Relaxed surfaces of InAl4N5 (I-4)

Miller indices refer to the conventional cell with roughly a = 7.1 Å, c = 4.5 Å. A slab's termination, or an adsorbate's site, needn't be the most stable one. Unless it was free, the lattice is the bulk crystal's, which may come from another functional.

A (120) slab (28 Al, 7 In and 35 N atoms), relaxed in r2SCAN+rVV10:
70
Lattice="4.4949 0 0 0 15.8126 0 0 0 24.125" pbc="T T F"
N 3.044 0.052 7.171
N 3.438 9.307 7.298
In 2.386 11.056 7.346
N 3.479 12.792 7.314
N 3.302 3.193 7.418
Al 2.391 1.668 7.531
N 3.264 6.303 7.459
Al 2.418 14.227 7.48
Al 2.419 4.743 7.575
Al 2.423 7.86 7.59
In 4.473 0.001 8.789
N 0.989 4.771 8.767
N 1.183 1.738 8.928
Al 4.481 3.184 8.862
Al 4.489 6.362 8.854
N 1.105 7.907 8.916
Al 4.474 9.452 8.855
Al 4.484 12.629 8.886
N 1.199 14.074 8.869
N 0.984 11.042 8.989
N 3.237 9.507 10.331
Al 2.232 1.583 10.529
N 3.48 3.016 10.493
In 2.236 4.751 10.533
N 3.501 6.478 10.506
Al 2.25 7.905 10.481
Al 2.226 11.102 10.453
N 3.352 12.646 10.461
Al 2.22 14.195 10.474
N 3.225 15.792 10.586
N 0.967 14.249 11.889
Al 4.459 0.04 12.024
Al 4.482 12.642 12.005
N 1.102 1.581 12.063
Al 4.459 3.123 12.101
Al 4.482 6.333 12.12
N 1.239 7.759 12.07
In 4.479 9.488 12.063
N 1.239 11.216 12.055
N 0.967 4.726 12.236
N 3.225 3.183 13.539
N 3.48 0.146 13.632
Al 2.232 1.579 13.596
Al 2.25 11.07 13.644
N 3.501 12.497 13.619
In 2.236 14.224 13.592
Al 2.22 4.78 13.651
N 3.352 6.33 13.664
Al 2.226 7.874 13.672
N 3.237 9.468 13.794
N 0.984 7.934 15.136
N 1.183 1.424 15.197
Al 4.484 6.346 15.239
N 1.105 11.068 15.209
In 4.473 3.162 15.336
N 1.199 4.901 15.256
Al 4.474 9.523 15.27
Al 4.489 12.613 15.271
Al 4.481 15.791 15.263
N 0.989 14.204 15.358
Al 2.423 11.115 16.536
Al 2.391 1.495 16.594
Al 2.418 4.748 16.645
Al 2.419 14.232 16.55
N 3.264 12.672 16.666
N 3.302 15.783 16.707
N 3.479 6.183 16.811
In 2.386 7.92 16.779
N 3.438 9.668 16.827
N 3.044 3.11 16.954

A (312) slab (28 Al, 7 In and 35 N atoms), relaxed in r2SCAN+rVV10 with the first 30 atoms held:
70
Lattice="5.4822 0 0 1.7969 12.9325 0 0 0 24.1844" pbc="T T F"
N 4.636 3.285 10.34
Al 0.914 2.628 10.505
Al 4.586 5.172 10.532
N 2.75 5.629 10.508
In 2.718 7.766 10.516
N 6.184 8.472 10.543
Al 6.339 10.351 10.49
N 4.538 10.999 10.516
Al 4.516 12.913 10.539
N 0.988 0.744 10.674
N 1.872 11.051 11.926
Al 0.025 0.005 12.117
N 3.671 0.463 12.094
In 3.64 2.599 12.102
N 1.623 3.306 12.129
Al 1.778 5.185 12.075
N 5.459 5.833 12.102
Al 5.437 7.746 12.124
Al 3.632 10.394 12.09
N 3.706 8.51 12.259
N 2.794 5.885 13.511
Al 2.699 0.018 13.661
N 0.898 0.666 13.687
Al 0.876 2.58 13.709
Al 4.554 5.228 13.675
Al 2.744 7.771 13.702
N 6.389 8.229 13.679
In 6.358 10.365 13.687
N 4.341 11.072 13.714
N 4.628 3.344 13.844
N 1.107 0.751 7.165
N 4.611 3.055 7.331
In 4.458 5.093 7.388
N 2.575 5.894 7.384
N 6.396 8.429 7.418
Al 0.813 2.472 7.535
Al 2.52 7.675 7.546
N 4.659 11.082 7.467
Al 4.426 12.853 7.547
Al 6.201 10.189 7.591
N 3.721 8.462 8.726
In 0.018 0.009 8.863
Al 3.631 2.597 8.858
N 1.836 3.251 8.908
Al 1.802 5.156 8.921
Al 5.462 7.773 8.893
Al 3.67 10.346 8.878
N 1.847 10.823 8.916
N 3.51 0.719 8.975
N 5.552 5.905 9.061
N 3.713 0.723 15.137
Al 5.468 0.053 15.304
Al 3.659 2.607 15.321
N 1.836 3.087 15.294
In 1.798 5.211 15.337
N 5.292 5.92 15.281
Al 5.432 7.784 15.298
N 3.642 8.451 15.261
Al 3.614 10.354 15.341
N 1.885 11.103 15.467
Al 0.667 2.512 16.627
Al 2.604 7.723 16.636
Al 4.368 5.122 16.675
N 6.453 8.442 16.707
Al 6.252 10.211 16.654
N 4.577 3.347 16.788
N 4.598 10.84 16.848
In 4.397 12.871 16.823
N 0.721 0.752 16.881
N 2.859 6 17.035

A (130) slab (40 Al, 10 In and 50 N atoms), relaxed in r2SCAN+rVV10:
100
Lattice="4.4949 0 0 0 22.3624 0 0 0 25.5212" pbc="T T F"
In 0.109 22.229 7.026
N 1.21 1.609 7.421
N 3.366 12.749 7.536
N 0.809 4.726 7.703
N 3.012 15.88 7.696
Al 0.192 3.052 7.774
Al 2.369 14.203 7.804
Al 0.171 6.294 8.274
Al 2.389 17.449 8.264
N 1.07 7.831 8.382
N 3.303 18.989 8.37
Al 0.192 9.356 8.735
Al 2.401 20.487 8.73
N 3.271 22.089 8.813
Al 2.244 1.297 8.93
N 1.019 10.928 8.938
Al 4.481 12.433 8.963
N 3.458 2.727 9.126
N 1.165 13.915 9.165
In 2.25 4.473 9.292
In 4.449 15.632 9.294
N 3.453 6.18 9.668
N 1.179 17.353 9.662
Al 2.259 7.633 9.805
Al 4.484 18.791 9.806
N 3.259 9.224 9.936
N 0.98 20.41 9.91
Al 2.264 10.803 10.279
Al 0.004 21.987 10.285
N 1.134 1.121 10.505
N 3.364 12.306 10.571
Al 4.486 2.651 10.737
Al 2.217 13.814 10.75
N 1 4.212 11.071
N 3.217 15.393 11.086
Al 0.007 5.809 11.237
Al 2.225 16.982 11.236
N 1.258 7.232 11.402
N 3.479 18.412 11.39
In 0.009 8.942 11.677
In 2.242 20.124 11.681
N 1.266 10.654 11.925
N 3.503 21.839 11.871
Al 2.257 0.902 12.038
N 3.24 2.504 12.149
Al 0.007 12.065 12.059
N 0.969 13.684 12.18
Al 2.234 4.07 12.509
Al 4.456 15.25 12.513
N 3.373 5.591 12.761
N 1.096 16.772 12.761
Al 2.234 7.111 13.013
Al 4.456 18.294 13.008
N 0.969 19.859 13.341
N 3.24 8.677 13.372
Al 2.257 10.279 13.483
Al 0.007 21.479 13.462
N 1.266 0.527 13.596
N 3.503 11.705 13.65
In 0.009 2.239 13.844
In 2.242 13.42 13.84
N 1.258 3.949 14.119
N 3.479 15.131 14.131
Al 0.007 5.372 14.284
Al 2.225 16.562 14.285
N 1 6.969 14.45
N 3.217 18.151 14.435
Al 4.486 8.53 14.785
Al 2.217 19.729 14.771
N 3.364 21.237 14.95
N 1.134 10.061 15.016
Al 2.264 0.378 15.242
Al 0.004 11.557 15.236
N 3.259 1.957 15.586
N 0.98 13.134 15.612
Al 2.259 3.549 15.716
Al 4.484 14.752 15.715
N 3.453 5.001 15.853
N 1.179 16.19 15.859
In 2.25 6.708 16.229
In 4.449 17.911 16.227
N 3.458 8.454 16.396
N 1.165 19.628 16.356
N 1.019 0.253 16.583
Al 2.244 9.884 16.591
Al 4.481 21.111 16.558
N 3.271 11.455 16.708
Al 0.192 1.825 16.786
Al 2.401 13.057 16.791
N 1.07 3.35 17.139
Al 0.171 4.887 17.247
N 3.303 14.554 17.152
Al 2.389 16.095 17.257
Al 0.192 8.13 17.747
Al 2.369 19.341 17.718
N 0.809 6.455 17.818
N 3.012 17.663 17.825
N 3.366 20.795 17.985
N 1.21 9.573 18.1
In 0.109 11.314 18.496
